Relaxed structures from a DFT study of a free-standing (110) film of 5 cation layers cut from polar orthorhombic (Pca21) ZrO2; polar axis c, bare

They can include metastable forms, forms that only their symmetry keeps from distorting, and reference structures, such as a clean host or a free molecule. Many lattices were held, and may come from another functional. Learned potentials proposed many of the starting structures, and made any amorphous part.

A film (20 O and 10 Zr atoms), relaxed in r2SCAN+rVV10:
30
Lattice="5.0847 0 0 0 7.3097 0 0 0 22.3" pbc="T T F"
O 2.877 0.862 7.032
O 0.032 5.239 7.003
O 2.487 5.363 7.226
Zr 1.219 3.667 7.437
Zr 1.317 7.039 7.463
O 0.378 1.753 7.554
O 3.024 3.257 8.362
Zr 3.767 1.417 8.802
Zr 3.777 5.227 8.815
O 5.062 6.918 9.101
O 0.489 4.069 9.23
O 2.499 7.01 9.22
O 5.06 1.754 10.6
O 2.503 1.879 10.741
O 3.068 4.645 10.679
Zr 1.234 0.036 10.883
Zr 1.282 3.577 11.053
O 0.567 5.554 11.579
O 3.116 7.03 11.92
Zr 3.777 1.688 12.431
O 0.605 0.696 12.817
O 5.048 3.403 12.758
Zr 3.77 5.295 12.766
O 2.531 3.476 12.907
O 3.195 0.996 14.218
Zr 1.169 3.927 14.385
O 5.027 5.541 14.408
O 2.425 5.607 14.402
Zr 1.417 0.259 14.532
O 0.972 2.13 15.297
